Relaxed surfaces of IBaBi3O4Se (Pm)

Miller indices refer to the conventional cell with roughly a = 5.8 Å, b = 5.7 Å, c = 13.4 Å, beta = 90.3°. A slab's termination, or an adsorbate's site, needn't be the most stable one. Unless it was free, the lattice is the bulk crystal's, which may come from another functional.

A (001) slab (2 Ba, 6 Bi, 2 I, 8 O and 2 Se atoms), relaxed in r2SCAN with the first 6 atoms held:
20
Lattice="5.6834 0 0 0 5.8398 0 0 0 29.3554" pbc="T T F"
Bi 2.842 0.642 12.493
Bi 0 3.612 12.682
Se 2.842 3.036 14.009
Se 0 0.133 14.084
Ba 2.842 5.822 16.148
Bi 0 2.908 16.668
I 0 3.25 8.037
Bi 0 0.353 10.13
Bi 2.842 3.314 10.169
O 1.492 1.715 11.085
O 4.192 1.715 11.085
O 1.391 4.725 11.194
O 4.293 4.725 11.194
O 1.411 1.584 17.69
O 4.273 1.584 17.69
O 1.411 4.229 17.696
O 4.272 4.229 17.696
Bi 2.842 2.905 18.715
Ba 0 5.828 19.213
I 2.842 5.827 21.185

A (001) slab (2 Ba, 6 Bi, 2 I, 8 O and 2 Se atoms), relaxed in r2SCAN with the first 8 atoms held:
20
Lattice="5.6834 0 0 0 5.8398 0 0 0 27.1548" pbc="T T F"
Se 0 0.133 11.835
Se 2.842 3.036 11.76
Ba 2.842 5.822 13.899
Bi 0 2.908 14.419
O 1.419 1.58 15.449
O 4.264 1.58 15.449
O 1.42 4.235 15.455
O 4.264 4.235 15.455
Bi 0 0.287 7.968
Bi 2.842 3.293 8.004
O 1.479 1.682 8.836
O 4.205 1.682 8.836
O 1.367 4.643 8.934
O 4.317 4.643 8.934
Bi 2.842 0.662 10.299
Bi 0 3.601 10.56
Bi 2.842 2.905 16.515
Ba 0 5.828 17.057
I 0 2.907 19.099
I 2.842 5.825 19.094
